Relaxed structures from a DFT study of these cases:
- a 2-atom Mo cluster on a free monolayer of MoS2, with one top S in 16 missing
- a single Mo adatom on a free monolayer of MoS2, with one top S in 16 missing
- a 3-atom Mo cluster on a free monolayer of MoS2, with one top S in 16 missing
- a 4-atom Mo cluster on a free monolayer of MoS2, with one top S in 16 missing
- a 5-atom Mo cluster on a free monolayer of MoS2, with one top S in 16 missing
- a 6-atom Mo cluster on a free monolayer of MoS2, with one top S in 16 missing

They can include metastable forms and reference structures, such as a clean host or a free molecule. Learned potentials proposed many of the starting structures, and made any amorphous part.

A slab (Mo19S31), relaxed in PBEsol with the first atom held:
50
Lattice="12.6927 0 0 -6.3464 10.9922 0 0 0 21.7" pbc="T T F"
S 1.587 0.916 2.052
S 4.666 6.379 1.87
S 8.046 6.379 1.87
S 4.767 0.925 2.01
S 7.946 0.925 2.01
S 0.009 3.658 2.019
S 3.172 3.658 1.994
S 6.356 3.664 1.97
S 9.54 3.658 1.994
S -1.56 6.421 1.989
S 1.579 6.421 1.989
S -3.185 9.204 2.006
S 0.01 9.184 2.011
S 3.204 9.204 2.006
S 6.356 9.198 1.979
S 11.124 0.916 2.052
Mo 6.356 7.239 3.28
Mo 6.356 1.849 3.547
Mo -1.579 4.596 3.549
Mo 1.598 4.595 3.548
Mo 4.774 4.604 3.504
Mo 7.938 4.605 3.504
Mo 0.01 7.343 3.543
Mo -3.16 7.354 3.506
Mo 3.179 7.354 3.507
Mo 0.009 1.851 3.592
Mo 3.206 1.852 3.566
Mo 9.505 1.852 3.566
Mo -4.785 10.059 3.586
Mo -1.584 10.09 3.559
Mo 1.603 10.09 3.559
Mo 4.804 10.059 3.586
S 4.842 6.528 5.007
S 7.87 6.528 5.007
S 1.639 0.938 5.124
S 4.789 0.929 5.107
S 7.922 0.929 5.108
S 11.073 0.937 5.124
S 0.01 3.706 5.109
S 3.213 3.71 5.084
S 6.356 3.705 5.065
S 9.498 3.711 5.085
S -1.591 6.438 5.077
S 1.61 6.438 5.077
S -3.203 9.147 5.112
S 3.223 9.147 5.112
S 0.009 9.166 5.103
Mo 6.355 8.571 5.598
Mo 6.356 10.731 6.52
Mo 6.355 9.174 7.936

A slab (Mo19S31), relaxed in rev-vdW-DF2 with the first atom held:
50
Lattice="12.6927 0 0 -6.3464 10.9922 0 0 0 21.7" pbc="T T F"
S 1.587 0.916 2.052
S 4.677 6.384 1.884
S 8.036 6.384 1.884
S 4.768 0.925 2.018
S 7.945 0.926 2.017
S 0.01 3.66 2.025
S 3.174 3.66 2.002
S 6.357 3.666 1.982
S 9.539 3.661 2.002
S -1.559 6.424 2
S 1.579 6.424 2
S -3.182 9.2 2.012
S 0.01 9.184 2.021
S 3.202 9.2 2.012
S 6.356 9.189 1.977
S 11.127 0.917 2.052
Mo 6.356 7.251 3.325
Mo 4.775 4.605 3.534
Mo 7.938 4.606 3.534
Mo -3.163 7.355 3.536
Mo 3.183 7.354 3.535
Mo 0.01 1.849 3.613
Mo 6.357 1.849 3.577
Mo 3.205 1.85 3.587
Mo 9.508 1.85 3.587
Mo -1.579 4.596 3.575
Mo 1.6 4.596 3.575
Mo 0.01 7.344 3.575
Mo -4.79 10.053 3.606
Mo -1.585 10.092 3.586
Mo 1.606 10.092 3.586
Mo 4.81 10.053 3.606
S 3.211 3.707 5.132
S 6.356 3.704 5.115
S 9.502 3.707 5.132
S -1.592 6.437 5.126
S 1.612 6.437 5.126
S 4.836 6.525 5.066
S 7.876 6.526 5.067
S 1.63 0.928 5.163
S 4.785 0.93 5.154
S 7.929 0.93 5.154
S 11.083 0.928 5.162
S 0.01 3.703 5.154
S -3.209 9.15 5.159
S 0.01 9.169 5.151
S 3.229 9.15 5.159
Mo 6.355 8.608 5.644
Mo 6.356 10.748 6.672
Mo 6.351 9.146 8.03

A slab (Mo20S31, net moment 2 μB), relaxed in r2SCAN+rVV10 with the first atom held:
51
Lattice="12.6927 0 0 -6.3464 10.9922 0 0 0 21.7" pbc="T T F"
S 1.587 0.916 2.052
S 4.685 6.355 1.871
S 8.037 6.41 1.917
S 3.17 9.16 1.938
S 6.385 9.159 1.878
S 4.801 0.906 2
S 7.955 0.913 1.996
S 11.157 0.99 2.007
S 3.174 3.669 2.002
S 6.374 3.667 1.988
S 9.551 3.692 2.018
S -1.55 6.414 2.024
S 1.579 6.402 2.013
S -3.164 9.191 2.041
S 0.015 9.176 2.037
S 0.017 3.68 2.061
Mo 6.31 7.282 3.315
Mo 4.823 10.041 3.423
Mo 4.781 4.593 3.53
Mo 7.943 4.62 3.54
Mo 3.203 7.338 3.504
Mo 3.245 1.834 3.554
Mo 6.376 1.837 3.559
Mo 9.501 1.843 3.56
Mo 0.047 1.861 3.608
Mo -1.577 4.6 3.606
Mo 1.614 4.591 3.595
Mo -3.137 7.346 3.558
Mo 0.023 7.338 3.585
Mo -4.838 10.04 3.555
Mo -1.565 10.105 3.594
Mo 1.635 10.086 3.559
S 7.855 6.554 5.04
S 11.04 0.837 5.122
S 4.809 0.937 5.139
S 7.948 0.918 5.129
S 3.231 3.679 5.114
S 6.368 3.694 5.093
S 9.494 3.689 5.122
S -1.575 6.44 5.144
S 1.644 6.449 5.114
S 4.821 6.497 5.054
S -3.223 9.154 5.142
S 0.049 9.178 5.132
S 3.343 9.176 5.112
S 1.739 0.966 5.192
S 0.011 3.698 5.194
Mo 6.034 8.765 5.522
Mo -5.088 10.155 6.54
Mo 0.02 1.503 6.653
Mo 5.105 10.643 7.09

A slab (Mo20S31), relaxed in r2SCAN+rVV10 with the first atom held:
51
Lattice="12.6927 0 0 -6.3464 10.9922 0 0 0 21.7" pbc="T T F"
S 1.587 0.916 2.052
S 4.71 6.394 1.929
S 4.763 0.908 2.044
S 7.936 0.906 2.034
S 11.125 0.978 1.958
S 6.342 3.647 1.998
S 0.007 3.704 2.005
S 3.175 3.663 2.023
S 9.547 3.668 1.994
S 1.56 6.432 2.024
S 8.009 6.406 1.962
S -1.582 6.452 2.043
S 3.136 9.164 1.971
S 6.376 9.203 1.962
S -3.196 9.189 2.098
S -0.005 9.192 2.075
Mo 6.326 7.318 3.402
Mo 7.945 4.563 3.524
Mo 3.184 7.342 3.536
Mo 4.759 10.089 3.452
Mo 3.2 1.842 3.591
Mo 6.353 1.836 3.588
Mo 9.537 1.841 3.556
Mo -0.014 1.869 3.559
Mo -1.582 4.602 3.574
Mo 1.592 4.598 3.576
Mo 4.773 4.599 3.551
Mo -3.176 7.328 3.609
Mo 0 7.349 3.613
Mo -4.837 10.091 3.628
Mo -1.587 10.115 3.631
Mo 1.62 10.085 3.607
S 7.821 6.437 5.038
S 7.965 0.938 5.137
S 11.147 0.862 5.083
S 1.552 0.98 5.149
S -0.003 3.691 5.125
S 3.195 3.7 5.125
S 6.36 3.688 5.107
S 9.519 3.672 5.114
S 1.619 6.434 5.128
S 4.816 6.502 5.084
S 3.328 9.15 5.134
S 4.772 0.951 5.174
S -1.59 6.412 5.16
S -3.22 9.176 5.19
S 0.027 9.181 5.17
Mo 5.999 8.916 5.66
Mo -5.006 10.053 6.664
Mo 7.984 7.632 7.219
Mo 6.441 8.554 8.286

A slab (Mo20S31), relaxed in r2SCAN+rVV10 with the first atom held:
51
Lattice="12.6927 0 0 -6.3464 10.9922 0 0 0 21.7" pbc="T T F"
S 1.587 0.916 2.052
S 11.099 0.991 1.961
S 3.092 9.086 1.992
S 6.333 9.118 2.015
S 4.746 0.903 2.084
S 7.905 0.892 2.063
S 3.163 3.648 2.092
S 6.324 3.642 2.078
S -0.01 3.681 2.066
S 9.49 3.676 2.063
S -1.6 6.406 2.08
S 1.568 6.39 2.087
S 4.767 6.394 2.104
S 7.898 6.421 2.107
S -3.179 9.136 2.071
S -0.016 9.148 2.083
Mo 4.697 10.092 3.41
Mo -0.009 1.824 3.584
Mo 3.163 1.811 3.64
Mo 6.335 1.813 3.64
Mo 9.504 1.82 3.586
Mo 4.758 4.549 3.646
Mo -1.607 4.573 3.629
Mo 1.575 4.565 3.641
Mo 7.894 4.556 3.63
Mo -3.188 7.317 3.64
Mo -0.014 7.318 3.643
Mo 3.169 7.308 3.627
Mo -4.808 10.057 3.567
Mo -1.593 10.073 3.634
Mo 1.593 10.054 3.622
Mo 6.322 7.368 3.666
S 11.121 0.849 5.099
S 1.519 0.826 5.186
S 4.749 0.901 5.2
S 7.944 0.896 5.168
S -0.022 3.636 5.171
S 3.155 3.639 5.202
S 6.334 3.64 5.208
S 9.501 3.63 5.168
S -1.6 6.397 5.196
S 1.578 6.402 5.189
S 4.754 6.408 5.229
S 7.915 6.401 5.229
S -3.247 9.16 5.16
S 0.005 9.155 5.19
S 3.301 9.151 5.15
Mo 5.938 9.465 5.685
Mo 6.46 7.514 6.747
Mo -4.395 8.986 7.321
Mo -5.616 10.761 7.34

A slab (Mo20S31), relaxed in r2SCAN+rVV10 with the first atom held:
51
Lattice="12.6927 0 0 -6.3464 10.9922 0 0 0 21.7" pbc="T T F"
S 1.587 0.916 2.052
S 4.755 0.823 2.148
S 11.092 0.839 2.109
S -3.136 9.007 2.078
S 3.142 9.03 2.139
S 6.335 9.04 2.122
S -0.013 9.056 2.147
S 7.924 0.826 2.154
S -0.006 3.592 2.156
S 3.181 3.587 2.169
S 6.336 3.572 2.175
S 9.499 3.57 2.171
S -1.583 6.305 2.157
S 1.588 6.314 2.172
S 4.778 6.337 2.225
S 7.895 6.323 2.207
Mo -4.739 10.052 3.515
Mo 4.767 9.995 3.638
Mo -0.006 1.732 3.669
Mo 3.16 1.735 3.697
Mo 6.337 1.732 3.72
Mo 9.521 1.727 3.707
Mo -1.596 4.483 3.72
Mo 1.582 4.485 3.727
Mo 4.759 4.474 3.74
Mo 7.912 4.465 3.741
Mo -3.167 7.224 3.706
Mo -0.007 7.232 3.719
Mo 3.165 7.219 3.741
Mo -1.613 9.971 3.688
Mo 1.559 9.988 3.697
Mo 6.34 7.301 3.777
S 1.536 0.762 5.23
S -3.305 9.084 5.203
S 3.198 9.091 5.217
S 11.148 0.745 5.27
S 4.738 0.801 5.251
S 7.93 0.814 5.265
S -0.01 3.545 5.256
S 3.157 3.541 5.28
S 6.337 3.545 5.298
S 9.524 3.544 5.279
S -1.587 6.317 5.272
S 1.566 6.315 5.292
S 7.967 6.317 5.283
S -0.032 9.075 5.261
S 4.701 6.284 5.372
Mo 6.555 9.564 5.767
Mo 6.36 7.464 6.774
Mo 4.451 9.347 7.276
Mo 4.28 7.291 7.862

A slab (Mo20S31), relaxed in r2SCAN+rVV10 with the first atom held:
51
Lattice="12.6927 0 0 -6.3464 10.9922 0 0 0 21.7" pbc="T T F"
S 1.587 0.916 2.052
S -3.086 9.004 2.049
S 4.785 0.827 2.134
S 0.005 3.581 2.147
S 3.201 3.581 2.147
S -1.567 6.299 2.149
S 1.601 6.316 2.149
S 6.345 9.045 2.14
S 0.045 9.064 2.142
S 7.949 0.82 2.157
S 11.111 0.797 2.177
S 6.365 3.568 2.167
S 9.526 3.558 2.17
S 4.772 6.329 2.188
S 7.934 6.303 2.174
S 3.22 9.057 2.193
Mo -4.683 10.027 3.489
Mo 0.015 1.738 3.69
Mo 3.182 1.731 3.68
Mo 6.36 1.73 3.717
Mo 9.516 1.722 3.722
Mo -1.575 4.478 3.715
Mo 1.6 4.482 3.705
Mo 4.775 4.471 3.721
Mo 7.947 4.47 3.73
Mo -3.158 7.223 3.688
Mo 0.014 7.23 3.703
Mo 3.167 7.218 3.733
Mo 6.38 7.253 3.733
Mo -1.569 9.977 3.67
Mo 1.608 9.996 3.711
Mo 4.832 9.971 3.751
S 1.562 0.734 5.207
S 4.757 0.803 5.239
S -3.225 9.079 5.189
S -0.001 9.07 5.249
S 7.941 0.813 5.285
S 11.152 0.805 5.299
S 3.176 3.54 5.26
S 0.019 3.562 5.255
S 6.357 3.555 5.279
S 9.539 3.556 5.28
S -1.573 6.321 5.255
S 1.571 6.298 5.271
S 4.73 6.313 5.276
S 7.957 6.34 5.299
S 3.19 9.037 5.302
Mo 6.861 9.318 5.756
Mo 4.926 9.797 6.806
Mo 6.263 7.22 6.982
Mo 6.207 8.727 8.528

A slab (Mo20S31, net moment 2 μB), relaxed in r2SCAN+rVV10 with the first atom held:
51
Lattice="12.6927 0 0 -6.3464 10.9922 0 0 0 21.7" pbc="T T F"
S 1.587 0.916 2.052
S 4.784 0.873 2.136
S 11.081 0.875 2.137
S -3.132 9.047 2.076
S 0.035 9.048 2.147
S 3.139 9.046 2.147
S 6.308 9.048 2.076
S 7.935 0.852 2.211
S -0.025 3.633 2.2
S 3.201 3.631 2.199
S 6.342 3.585 2.218
S 9.526 3.585 2.219
S 1.589 6.337 2.204
S -1.62 6.363 2.252
S 4.795 6.363 2.254
S 7.935 6.377 2.251
Mo -4.759 9.979 3.503
Mo -1.582 10.004 3.63
Mo 4.757 10.005 3.629
Mo -0.011 1.748 3.681
Mo 3.185 1.747 3.682
Mo 1.588 9.996 3.732
Mo 6.333 1.738 3.767
Mo 9.533 1.739 3.771
Mo -1.614 4.512 3.79
Mo 1.589 4.51 3.755
Mo 4.789 4.511 3.79
Mo 7.933 4.467 3.76
Mo 0.011 7.272 3.761
Mo 3.166 7.272 3.763
Mo -3.203 7.38 3.774
Mo 6.379 7.38 3.773
S 1.587 0.749 5.187
S 4.669 0.73 5.292
S 11.199 0.729 5.293
S 7.932 0.816 5.305
S 0.003 3.554 5.286
S 3.173 3.554 5.287
S 6.346 3.558 5.337
S 9.521 3.562 5.337
S 1.587 6.337 5.313
S -1.609 6.419 5.343
S 4.786 6.417 5.342
S -0.055 9.11 5.27
S 3.23 9.112 5.271
S 7.934 6.275 5.373
Mo -3.403 9.585 5.784
Mo 6.577 9.586 5.783
Mo -3.363 7.553 6.695
Mo 6.538 7.552 6.695
S -4.759 9.114 7.985

A slab (Mo20S31), relaxed in PBEsol with the first atom held:
51
Lattice="12.6927 0 0 -6.3464 10.9922 0 0 0 21.7" pbc="T T F"
S 1.587 0.916 2.052
S 11.091 1.002 1.958
S 3.075 9.078 1.989
S 6.328 9.111 2.007
S 4.739 0.9 2.092
S 7.898 0.888 2.07
S 3.156 3.642 2.1
S 6.318 3.639 2.084
S -0.016 3.682 2.072
S 9.483 3.676 2.07
S -1.608 6.403 2.084
S 1.561 6.385 2.09
S 4.764 6.389 2.106
S 7.892 6.419 2.113
S -3.183 9.132 2.071
S -0.023 9.148 2.09
Mo 4.685 10.095 3.386
Mo -0.014 1.818 3.577
Mo 3.157 1.804 3.64
Mo 6.329 1.811 3.638
Mo 9.499 1.819 3.583
Mo 4.752 4.546 3.644
Mo -1.614 4.571 3.627
Mo 1.569 4.562 3.639
Mo 7.886 4.555 3.629
Mo -3.193 7.319 3.64
Mo -0.02 7.316 3.637
Mo 3.165 7.304 3.621
Mo 1.588 10.048 3.621
Mo -4.812 10.053 3.552
Mo -1.604 10.069 3.63
Mo 6.316 7.368 3.659
S 11.119 0.837 5.081
S 3.312 9.15 5.128
S 1.505 0.807 5.174
S 4.744 0.896 5.192
S 7.939 0.894 5.157
S -0.029 3.629 5.157
S 3.149 3.635 5.191
S 6.327 3.638 5.199
S 9.494 3.627 5.158
S -1.604 6.396 5.185
S 1.572 6.401 5.175
S 4.749 6.408 5.214
S 7.907 6.407 5.214
S -3.273 9.159 5.158
S -0.004 9.151 5.178
Mo 5.931 9.479 5.642
Mo 6.447 7.527 6.7
Mo -4.436 8.987 7.291
Mo -5.641 10.755 7.308

A slab (Mo20S31), relaxed in rev-vdW-DF2 with the first atom held:
51
Lattice="12.6927 0 0 -6.3464 10.9922 0 0 0 21.7" pbc="T T F"
S 1.587 0.916 2.052
S 11.094 0.994 1.962
S 3.09 9.091 1.994
S 6.33 9.122 2.014
S 4.743 0.904 2.087
S 7.902 0.894 2.066
S 6.322 3.645 2.08
S -0.012 3.684 2.071
S 3.159 3.65 2.095
S 9.487 3.68 2.066
S -1.605 6.409 2.082
S 1.565 6.391 2.089
S 4.768 6.399 2.106
S 7.893 6.426 2.112
S -3.182 9.14 2.07
S -0.019 9.152 2.087
Mo 4.695 10.095 3.425
Mo -0.012 1.821 3.596
Mo 9.501 1.823 3.6
Mo -1.611 4.576 3.644
Mo 7.89 4.559 3.644
Mo 3.168 7.313 3.64
Mo -4.808 10.055 3.581
Mo -1.601 10.074 3.646
Mo 1.592 10.055 3.638
Mo 3.161 1.811 3.652
Mo 6.332 1.817 3.654
Mo 1.573 4.568 3.657
Mo 4.757 4.551 3.659
Mo -3.191 7.326 3.655
Mo -0.018 7.321 3.655
Mo 6.318 7.378 3.682
S 11.116 0.855 5.125
S 1.514 0.822 5.212
S 4.745 0.902 5.227
S 7.94 0.899 5.194
S -0.025 3.635 5.195
S 3.154 3.639 5.227
S 6.33 3.643 5.233
S 9.497 3.633 5.194
S -1.603 6.402 5.222
S 1.575 6.407 5.214
S -3.262 9.16 5.197
S -0.001 9.157 5.215
S 3.301 9.153 5.176
S 4.749 6.41 5.251
S 7.913 6.407 5.25
Mo 5.952 9.485 5.704
Mo 6.465 7.534 6.78
Mo -4.407 9.001 7.387
Mo -5.626 10.77 7.397

A slab (Mo20S31), relaxed in PBEsol with the first atom held:
51
Lattice="12.6927 0 0 -6.3464 10.9922 0 0 0 21.7" pbc="T T F"
S 1.587 0.916 2.052
S -3.089 9.001 2.048
S 4.782 0.826 2.138
S 0.005 3.585 2.143
S -1.569 6.296 2.146
S 1.599 6.314 2.148
S 6.332 9.033 2.143
S 0.034 9.061 2.139
S 7.947 0.823 2.156
S 11.106 0.793 2.177
S 3.2 3.579 2.151
S 6.363 3.568 2.173
S 9.527 3.55 2.17
S 4.768 6.328 2.195
S 7.935 6.294 2.175
S 3.212 9.055 2.19
Mo -4.69 10.02 3.479
Mo 0.018 1.739 3.675
Mo 3.176 1.729 3.676
Mo 6.358 1.728 3.71
Mo 9.516 1.718 3.718
Mo -1.575 4.474 3.705
Mo 1.597 4.481 3.697
Mo 4.769 4.469 3.722
Mo 7.956 4.465 3.725
Mo -3.157 7.222 3.679
Mo 0.011 7.228 3.691
Mo 3.158 7.22 3.729
Mo 6.38 7.239 3.727
Mo -1.575 9.972 3.664
Mo 1.597 9.993 3.697
Mo 4.819 9.967 3.741
S 1.55 0.722 5.184
S 4.753 0.8 5.224
S 3.169 3.537 5.248
S 0.018 3.559 5.236
S -1.572 6.318 5.236
S -3.234 9.078 5.173
S -0.007 9.067 5.231
S 7.938 0.808 5.268
S 11.168 0.799 5.279
S 6.359 3.552 5.263
S 9.543 3.55 5.267
S 1.563 6.296 5.256
S 4.727 6.314 5.259
S 7.974 6.333 5.285
S 3.17 9.045 5.278
Mo 6.868 9.263 5.735
Mo 4.926 9.796 6.727
Mo 6.292 7.173 6.911
Mo 6.045 8.632 8.461

A slab (Mo20S31), relaxed in rev-vdW-DF2 with the first atom held:
51
Lattice="12.6927 0 0 -6.3464 10.9922 0 0 0 21.7" pbc="T T F"
S 1.587 0.916 2.052
S -3.093 9.015 2.047
S 4.783 0.834 2.132
S 0.004 3.589 2.142
S 3.2 3.585 2.145
S -1.57 6.304 2.145
S 1.599 6.322 2.143
S 6.34 9.047 2.138
S 0.04 9.07 2.136
S 7.95 0.83 2.153
S 11.11 0.799 2.178
S 6.366 3.577 2.167
S 9.527 3.559 2.169
S 4.769 6.335 2.184
S 7.937 6.304 2.168
S 3.219 9.067 2.189
Mo -4.692 10.027 3.507
Mo 0.019 1.743 3.696
Mo 3.178 1.736 3.691
Mo 6.36 1.736 3.724
Mo 9.516 1.724 3.734
Mo -1.575 4.482 3.723
Mo 1.599 4.488 3.712
Mo 4.77 4.476 3.732
Mo 7.954 4.477 3.742
Mo -3.159 7.231 3.694
Mo 0.013 7.236 3.708
Mo 3.162 7.227 3.739
Mo 6.383 7.252 3.738
Mo -1.571 9.982 3.678
Mo 1.603 10.003 3.713
Mo 4.831 9.973 3.764
S 1.556 0.736 5.227
S -3.219 9.085 5.214
S 4.756 0.809 5.259
S 7.939 0.816 5.305
S 11.164 0.81 5.32
S 3.172 3.545 5.282
S 0.02 3.567 5.274
S 6.357 3.561 5.297
S 9.542 3.56 5.303
S -1.573 6.328 5.273
S 1.568 6.304 5.29
S 4.727 6.321 5.287
S 7.967 6.344 5.322
S 3.175 9.044 5.318
S -0.002 9.076 5.266
Mo 6.876 9.259 5.778
Mo 4.942 9.786 6.796
Mo 6.271 7.155 7.017
Mo 6.13 8.651 8.546

A slab (Mo21S31), relaxed in r2SCAN+rVV10 with the first atom held:
52
Lattice="12.6927 0 0 -6.3464 10.9922 0 0 0 21.7" pbc="T T F"
S 1.587 0.916 2.052
S 11.091 0.957 2
S 3.089 9.082 2
S 6.329 9.123 1.98
S 4.754 0.886 2.113
S 7.919 0.877 2.112
S 3.16 3.625 2.109
S 6.329 3.613 2.113
S 9.492 3.622 2.112
S -0.025 3.667 2.087
S 4.721 6.342 2.052
S -1.615 6.382 2.106
S 1.531 6.362 2.087
S 7.924 6.367 2.088
S -3.179 9.12 2.088
S -0.018 9.134 2.112
Mo 4.719 10.053 3.444
Mo -0.006 1.808 3.598
Mo -3.207 7.301 3.65
Mo 3.151 7.274 3.598
Mo 6.281 7.32 3.558
Mo -4.826 10.066 3.558
Mo 3.164 1.794 3.66
Mo 6.335 1.791 3.681
Mo 9.516 1.774 3.651
Mo -1.613 4.55 3.663
Mo 1.566 4.545 3.656
Mo 4.747 4.537 3.66
Mo 7.9 4.532 3.657
Mo -0.027 7.295 3.664
Mo 1.594 10.037 3.651
Mo -1.602 10.058 3.657
S 1.508 0.817 5.181
S 11.188 0.769 5.166
S 4.739 0.879 5.231
S 7.939 0.865 5.218
S -0.02 3.615 5.195
S 3.154 3.628 5.218
S 6.327 3.63 5.231
S 9.499 3.612 5.212
S -1.624 6.387 5.218
S 1.579 6.384 5.195
S 7.834 6.437 5.175
S 4.766 6.459 5.181
S -0.006 9.134 5.212
S 3.3 9.092 5.166
S -3.286 9.163 5.174
Mo 5.872 9.387 5.728
Mo 5.084 7.697 7.278
Mo -5.751 10.914 7.278
Mo 7.171 7.262 7.401
Mo -4.33 9.324 7.4

A slab (Mo21S31), relaxed in r2SCAN+rVV10 with the first atom held:
52
Lattice="12.6927 0 0 -6.3464 10.9922 0 0 0 21.7" pbc="T T F"
S 1.587 0.916 2.052
S 4.779 0.822 2.13
S 7.947 0.821 2.147
S 3.197 3.587 2.15
S -1.558 6.292 2.15
S -3.101 8.996 2.054
S 0.027 9.051 2.137
S 11.113 0.782 2.186
S 0.008 3.578 2.154
S 6.359 3.565 2.158
S 9.535 3.551 2.167
S 1.615 6.319 2.168
S 4.781 6.337 2.203
S 7.936 6.299 2.178
S 6.34 9.041 2.163
S 3.218 9.053 2.207
Mo -4.686 10.033 3.497
Mo 0.011 1.732 3.691
Mo 3.183 1.734 3.678
Mo 6.356 1.728 3.709
Mo 9.516 1.712 3.719
Mo -1.572 4.473 3.718
Mo 1.601 4.48 3.714
Mo 4.781 4.468 3.723
Mo 7.941 4.457 3.723
Mo -3.152 7.211 3.688
Mo 0.016 7.227 3.71
Mo -1.582 9.97 3.667
Mo 1.585 9.997 3.697
Mo 3.179 7.225 3.753
Mo 6.394 7.245 3.754
Mo 4.823 9.969 3.769
S 1.569 0.748 5.207
S 4.755 0.799 5.234
S -3.244 9.065 5.193
S -0.015 9.073 5.247
S 7.934 0.81 5.277
S 11.137 0.803 5.323
S 3.183 3.541 5.261
S 6.357 3.546 5.28
S 9.534 3.545 5.275
S 0.017 3.555 5.26
S -1.57 6.314 5.26
S 1.58 6.298 5.284
S 4.763 6.304 5.289
S 7.98 6.299 5.301
S 3.136 9.064 5.314
Mo 6.866 9.401 5.809
Mo 4.783 9.762 6.836
Mo 6.38 7.298 6.86
Mo 6.89 8.901 8.477
Mo 4.79 8.264 8.676

A slab (Mo21S31), relaxed in PBEsol with the first atom held:
52
Lattice="12.6927 0 0 -6.3464 10.9922 0 0 0 21.7" pbc="T T F"
S 1.587 0.916 2.052
S 11.086 0.959 2.009
S 3.075 9.066 2.009
S 6.32 9.115 1.968
S 4.755 0.874 2.129
S 7.917 0.865 2.134
S 3.158 3.613 2.123
S 6.328 3.599 2.129
S 9.487 3.61 2.133
S -0.03 3.659 2.1
S 4.708 6.321 2.052
S 7.929 6.349 2.098
S -1.622 6.373 2.126
S 1.524 6.351 2.1
S -3.173 9.105 2.098
S -0.021 9.125 2.133
Mo 4.712 10.044 3.432
Mo 6.274 7.308 3.535
Mo -4.83 10.059 3.536
Mo -0.005 1.796 3.601
Mo 3.15 7.261 3.601
Mo 3.161 1.78 3.664
Mo 6.333 1.78 3.693
Mo 9.517 1.76 3.663
Mo -1.617 4.538 3.673
Mo 1.563 4.534 3.662
Mo 4.747 4.527 3.665
Mo 7.894 4.524 3.669
Mo -3.218 7.294 3.66
Mo -0.031 7.285 3.674
Mo -1.609 10.048 3.669
Mo 1.596 10.024 3.663
S 11.199 0.74 5.159
S 1.501 0.784 5.168
S 4.733 0.87 5.233
S 7.938 0.853 5.222
S -0.021 3.6 5.192
S 3.152 3.616 5.211
S 6.322 3.62 5.233
S 9.495 3.601 5.212
S -1.632 6.378 5.216
S 1.58 6.373 5.192
S 7.802 6.446 5.17
S 4.779 6.463 5.168
S -0.01 9.124 5.212
S 3.321 9.078 5.159
S -3.32 9.166 5.17
Mo 5.872 9.375 5.702
Mo 5.07 7.684 7.245
Mo -5.758 10.914 7.245
Mo 7.137 7.265 7.373
Mo -4.361 9.334 7.373

A slab (Mo21S31), relaxed in rev-vdW-DF2 with the first atom held:
52
Lattice="12.6927 0 0 -6.3464 10.9922 0 0 0 21.7" pbc="T T F"
S 1.587 0.916 2.052
S 11.092 0.953 2.01
S 3.091 9.079 2.01
S 6.325 9.123 1.975
S 4.757 0.882 2.119
S 7.92 0.873 2.124
S 3.16 3.622 2.116
S 6.331 3.609 2.12
S 9.493 3.619 2.123
S -0.024 3.661 2.098
S 4.717 6.337 2.053
S -1.617 6.38 2.118
S 1.534 6.36 2.098
S 7.926 6.361 2.091
S -3.175 9.117 2.091
S -0.017 9.13 2.123
Mo 4.725 10.047 3.467
Mo -0.003 1.799 3.621
Mo 3.157 7.273 3.622
Mo 6.281 7.32 3.566
Mo -4.828 10.063 3.566
Mo 3.165 1.787 3.676
Mo 6.336 1.788 3.703
Mo 9.519 1.769 3.673
Mo -1.613 4.546 3.685
Mo 1.568 4.541 3.678
Mo 4.751 4.535 3.677
Mo 7.899 4.531 3.677
Mo -3.215 7.303 3.668
Mo -0.027 7.293 3.685
Mo 1.597 10.033 3.673
Mo -1.604 10.056 3.677
S 1.511 0.8 5.209
S 11.19 0.759 5.2
S -0.019 3.609 5.228
S 3.157 3.623 5.245
S 9.498 3.611 5.244
S -1.629 6.386 5.248
S 1.581 6.381 5.228
S 7.817 6.446 5.203
S 4.779 6.461 5.21
S -0.007 9.131 5.244
S 3.308 9.091 5.2
S -3.304 9.169 5.203
S 4.738 0.876 5.263
S 7.941 0.862 5.253
S 6.327 3.628 5.264
Mo 5.89 9.374 5.765
Mo 5.095 7.673 7.331
Mo -5.727 10.913 7.33
Mo 7.17 7.239 7.451
Mo -4.314 9.334 7.451

A slab (Mo21S31), relaxed in PBEsol with the first atom held:
52
Lattice="12.6927 0 0 -6.3464 10.9922 0 0 0 21.7" pbc="T T F"
S 1.587 0.916 2.052
S 4.781 0.814 2.137
S -3.092 8.981 2.054
S 0.025 9.04 2.142
S 7.944 0.813 2.155
S 11.108 0.768 2.192
S 9.533 3.541 2.174
S 0.006 3.569 2.157
S 3.197 3.578 2.155
S 6.358 3.555 2.166
S -1.559 6.28 2.153
S 1.612 6.308 2.171
S 4.78 6.329 2.21
S 7.932 6.289 2.184
S 3.218 9.043 2.213
S 6.334 9.028 2.167
Mo -4.681 10.024 3.479
Mo 0.01 1.722 3.684
Mo 3.181 1.724 3.675
Mo 6.356 1.718 3.711
Mo 9.515 1.701 3.719
Mo 7.938 4.449 3.722
Mo -1.574 4.463 3.715
Mo 1.599 4.47 3.709
Mo 4.779 4.46 3.721
Mo -3.153 7.201 3.684
Mo 0.014 7.216 3.706
Mo -1.583 9.958 3.664
Mo 1.584 9.985 3.694
Mo 3.172 7.215 3.752
Mo 6.393 7.234 3.752
Mo 4.818 9.955 3.768
S 1.565 0.729 5.186
S 4.752 0.788 5.224
S 0.016 3.543 5.247
S 3.18 3.53 5.248
S -1.572 6.304 5.247
S -3.252 9.056 5.176
S -0.017 9.063 5.235
S 7.934 0.796 5.268
S 11.143 0.793 5.31
S 6.354 3.539 5.272
S 9.532 3.535 5.264
S 1.573 6.285 5.272
S 4.757 6.298 5.279
S 7.979 6.294 5.292
S 3.13 9.051 5.304
Mo 6.888 9.398 5.778
Mo 6.361 7.288 6.793
Mo 4.791 9.762 6.779
Mo 6.813 8.888 8.463
Mo 4.741 8.214 8.595
